Relaxed structures: Fm-3m Cu(111) on F-43m BAs(111)B

7 cells of Cu(111) on 4 of BAs(111)B, with [3-1-2] along [10-1]; the film is strained by +1.2% and +1.2% in the plane and −0.8% along its normal. The learned potential PET-MAD placed the film on the substrate, for up to three pairs of terminations. DFT then relaxed up to 6 Å on each side of the interface, with the rest of the substrate held and the rest of the film rigid, and the same atoms of each slab alone.

The interface (32 As, 32 B and 42 Cu atoms), relaxed in r2SCAN+rVV10:
106
Lattice="6.7606 0 0 -3.3803 5.8548 0 0 0 46.08" pbc="T T F"
B 1.694 1.057 7.007
B 0.07 3.866 7.006
B 3.316 3.871 7.008
As -0.113 1.885 7.149
As 3.495 1.893 7.147
As 1.692 5.016 7.148
As -1.687 4.883 7.209
B -0.004 1.949 9.297
B 3.39 1.949 9.298
B 1.693 4.89 9.296
B -1.687 4.881 9.354
As -0.001 0.005 10.003
As 3.387 0.005 10.003
As -1.688 2.926 10.003
As 1.693 2.931 9.989
B 0 0 12.06
B 3.38 0 12.06
B -1.69 2.927 12.06
B 1.69 2.927 12.06
As 1.69 0.976 12.75
As 5.07 0.976 12.75
As 0 3.903 12.75
As 3.38 3.903 12.75
B 1.69 0.976 14.82
B 5.07 0.976 14.82
B 0 3.903 14.82
B 3.38 3.903 14.82
As 0 1.952 15.51
As 3.38 1.952 15.51
As -1.69 4.879 15.51
As 1.69 4.879 15.51
B 0 1.952 17.58
B 3.38 1.952 17.58
B -1.69 4.879 17.58
B 1.69 4.879 17.58
As 0 0 18.27
As 3.38 0 18.27
As -1.69 2.927 18.27
As 1.69 2.927 18.27
B 0 0 20.34
B 3.38 0 20.34
B -1.69 2.927 20.34
B 1.69 2.927 20.34
As 1.69 0.976 21.03
As 5.07 0.976 21.03
As 0 3.903 21.03
As 3.38 3.903 21.03
B 1.692 0.974 23.094
B 5.072 0.967 23.081
B -0.001 3.907 23.101
B 3.387 3.906 23.105
As -0.008 1.947 23.762
As 3.393 1.943 23.767
As -1.686 4.886 23.81
As 1.692 4.881 23.798
B -0.025 1.945 25.808
B 3.406 1.942 25.818
B -1.686 4.886 25.898
B 1.693 4.886 25.885
As 1.689 2.895 26.444
As -0.004 0.019 26.607
As 3.394 0.018 26.626
As -1.688 2.928 26.583
B 1.686 2.479 28.439
Cu -1.482 4.901 28.834
Cu 0.369 0.909 28.882
Cu 1.574 5.718 28.875
Cu 3.011 1.168 28.955
Cu 5.118 2.439 28.955
Cu 3.073 3.808 29.121
Cu 0.447 3.653 29.256
Cu 1.253 1.825 30.934
Cu 5.589 0.961 30.988
Cu -2.644 5.154 31.003
Cu -0.208 5.835 31.024
Cu 3.639 2.513 31.075
Cu 1.754 4.343 31.134
Cu -0.841 3.443 31.162
Cu 1.709 0.386 33.039
Cu 4.12 1.182 33.074
Cu -0.218 2.033 33.068
Cu 2.173 2.868 33.069
Cu 4.548 3.72 33.113
Cu 0.246 4.54 33.107
Cu 2.686 5.416 33.089
Cu 0.245 0.656 35.115
Cu 2.66 1.493 35.115
Cu 5.074 2.329 35.115
Cu 0.728 3.165 35.115
Cu 3.143 4.002 35.115
Cu -1.204 4.838 35.115
Cu 1.211 5.675 35.115
Cu 3.147 0.092 37.132
Cu 5.561 0.928 37.132
Cu 1.215 1.765 37.132
Cu 3.63 2.601 37.132
Cu -0.716 3.438 37.132
Cu 1.698 4.274 37.132
Cu -2.648 5.11 37.132
Cu 1.698 0.371 39.14
Cu 4.113 1.208 39.14
Cu -0.233 2.044 39.14
Cu 2.181 2.881 39.14
Cu 4.596 3.717 39.14
Cu 0.25 4.554 39.14
Cu 2.664 5.39 39.14

The slab of F-43m BAs(111)B alone (32 As and 32 B atoms), relaxed in r2SCAN+rVV10:
64
Lattice="6.7606 0 0 -3.3803 5.8548 0 0 0 33.6" pbc="T T F"
B 0.07 3.866 6.65
B 1.694 1.057 6.651
B 3.316 3.871 6.652
As -0.113 1.885 6.793
As 3.495 1.893 6.791
As 1.692 5.016 6.792
As -1.687 4.883 6.853
B -0.004 1.949 8.941
B 3.39 1.949 8.942
B 1.693 4.89 8.94
B -1.687 4.881 8.998
As -0.001 0.005 9.647
As 3.387 0.005 9.647
As -1.688 2.926 9.647
As 1.693 2.931 9.633
B 0 0 11.704
B 3.38 0 11.704
B -1.69 2.927 11.704
B 1.69 2.927 11.704
As 1.69 0.976 12.394
As 5.07 0.976 12.394
As 0 3.903 12.394
As 3.38 3.903 12.394
B 1.69 0.976 14.464
B 5.07 0.976 14.464
B 0 3.903 14.464
B 3.38 3.903 14.464
As 0 1.952 15.154
As 3.38 1.952 15.154
As -1.69 4.879 15.154
As 1.69 4.879 15.154
B 0 1.952 17.224
B 3.38 1.952 17.224
B -1.69 4.879 17.224
B 1.69 4.879 17.224
As 0 0 17.914
As 3.38 0 17.914
As -1.69 2.927 17.914
As 1.69 2.927 17.914
B 0 0 19.984
B 3.38 0 19.984
B -1.69 2.927 19.984
B 1.69 2.927 19.984
As 1.69 0.976 20.674
As 5.07 0.976 20.674
As 0 3.903 20.674
As 3.38 3.903 20.674
B 1.689 1.001 22.737
B 0.021 3.889 22.737
B 3.356 3.889 22.737
B 5.069 0.975 22.77
As -1.692 4.878 23.288
As -0.001 1.951 23.478
As 3.377 1.951 23.478
As 1.688 4.877 23.478
B -1.693 4.877 25.232
B 0.084 2 25.584
B 3.29 2.001 25.585
B 1.687 4.777 25.585
As -1.694 2.954 26.221
As -3.359 5.839 26.221
As -0.029 5.839 26.221
As 1.687 2.926 26.488
B -1.694 4.878 26.954

The strained slab of Fm-3m Cu(111) alone (42 Cu atoms), relaxed in r2SCAN+rVV10:
42
Lattice="6.7606 0 0 -3.3803 5.8548 0 0 0 24" pbc="T T F"
Cu 0.271 0.645 6.941
Cu 2.686 1.482 6.941
Cu 5.1 2.318 6.941
Cu 0.754 3.155 6.941
Cu 3.168 3.991 6.941
Cu -1.178 4.827 6.941
Cu 1.237 5.664 6.941
Cu 3.166 0.085 8.952
Cu 5.581 0.922 8.952
Cu 1.234 1.758 8.952
Cu 3.649 2.594 8.952
Cu -0.697 3.431 8.952
Cu 1.717 4.267 8.952
Cu -2.629 5.104 8.952
Cu 1.71 0.361 10.976
Cu 4.125 1.197 10.976
Cu -0.222 2.033 10.976
Cu 2.193 2.87 10.976
Cu 4.607 3.706 10.976
Cu 0.261 4.543 10.976
Cu 2.676 5.379 10.976
Cu 0.259 0.645 13.006
Cu 2.673 1.481 13.006
Cu 5.088 2.318 13.006
Cu 0.741 3.154 13.006
Cu 3.156 3.99 13.006
Cu -1.19 4.827 13.006
Cu 1.224 5.663 13.006
Cu 3.16 0.081 15.023
Cu 5.575 0.917 15.023
Cu 1.229 1.753 15.023
Cu 3.643 2.59 15.023
Cu -0.703 3.426 15.023
Cu 1.712 4.263 15.023
Cu -2.634 5.099 15.023
Cu 1.712 0.36 17.032
Cu 4.126 1.196 17.032
Cu -0.22 2.033 17.032
Cu 2.195 2.869 17.032
Cu 4.609 3.706 17.032
Cu 0.263 4.542 17.032
Cu 2.677 5.379 17.032

The interface (32 As, 32 B and 42 Cu atoms), relaxed in r2SCAN+rVV10:
106
Lattice="6.7606 0 0 -3.3803 5.8548 0 0 0 48" pbc="T T F"
As -1.663 2.957 7.014
B -0.207 2.083 8.514
B 3.592 2.073 8.502
B -1.673 4.651 8.566
B 1.708 4.896 8.797
As 0.042 0.033 9.026
As 3.377 0.029 9.025
As 1.701 2.927 9.027
As 5.051 2.939 9.66
B 0.003 0.014 11.231
B 3.379 0.015 11.229
B 1.688 2.916 11.248
B 5.073 2.915 11.579
As 1.693 0.97 11.948
As 5.07 0.942 12.009
As 0.022 3.932 12.006
As 3.355 3.919 12.001
B 1.69 0.976 14.063
B 5.07 0.976 14.063
B 0 3.903 14.063
B 3.38 3.903 14.063
As 0 1.952 14.753
As 3.38 1.952 14.753
As -1.69 4.879 14.753
As 1.69 4.879 14.753
B 0 1.952 16.823
B 3.38 1.952 16.823
B -1.69 4.879 16.823
B 1.69 4.879 16.823
As 0 0 17.514
As 3.38 0 17.514
As -1.69 2.927 17.514
As 1.69 2.927 17.514
B 0 0 19.584
B 3.38 0 19.584
B -1.69 2.927 19.584
B 1.69 2.927 19.584
As 1.69 0.976 20.273
As 5.07 0.976 20.273
As 0 3.903 20.273
As 3.38 3.903 20.273
B 1.69 0.976 22.343
B 5.07 0.976 22.343
B 0 3.903 22.343
B 3.38 3.903 22.343
As 0 1.952 23.034
As 3.38 1.952 23.034
As -1.69 4.879 23.034
As 1.69 4.879 23.034
B 3.383 1.952 24.992
B -0.004 1.95 25.149
B -1.686 4.886 25.148
B 1.697 4.874 25.149
As 3.394 0.053 25.797
As 1.733 2.891 25.799
As 5.022 2.911 25.797
As -3.378 5.854 25.822
B 3.406 0.867 27.703
B 2.436 2.473 27.708
B 4.317 2.507 27.705
B -3.375 5.853 27.866
As 1.652 0.885 28.777
As 5.172 0.975 28.777
As 3.337 3.98 28.775
Cu 4.009 0.556 30.932
Cu -0.425 1.442 30.944
Cu 1.983 2.214 30.915
Cu 4.43 3.127 30.902
Cu 0.089 3.921 30.999
Cu 2.499 4.698 30.964
Cu -1.791 5.612 30.953
Cu 0.092 0.013 32.965
Cu 2.541 0.844 32.967
Cu 4.917 1.714 32.965
Cu 0.578 2.507 32.962
Cu 2.977 3.327 32.967
Cu -1.373 4.202 32.957
Cu 1.073 5.035 32.971
Cu 5.399 0.295 34.997
Cu 1.062 1.117 34.995
Cu 3.47 1.957 35.008
Cu -0.87 2.799 34.993
Cu 1.531 3.631 34.994
Cu 3.945 4.462 34.992
Cu -0.396 5.293 34.993
Cu 3.949 0.567 37.029
Cu -0.397 1.404 37.029
Cu 2.018 2.24 37.029
Cu 4.432 3.077 37.029
Cu 0.086 3.913 37.029
Cu 2.501 4.75 37.029
Cu -1.845 5.586 37.029
Cu 0.091 0.003 39.046
Cu 2.505 0.84 39.046
Cu 4.92 1.676 39.046
Cu 0.574 2.512 39.046
Cu 2.988 3.349 39.046
Cu -1.358 4.185 39.046
Cu 1.056 5.021 39.046
Cu 5.402 0.283 41.055
Cu 1.056 1.119 41.055
Cu 3.471 1.956 41.055
Cu -0.875 2.792 41.055
Cu 1.539 3.628 41.055
Cu 3.954 4.465 41.055
Cu -0.392 5.301 41.055
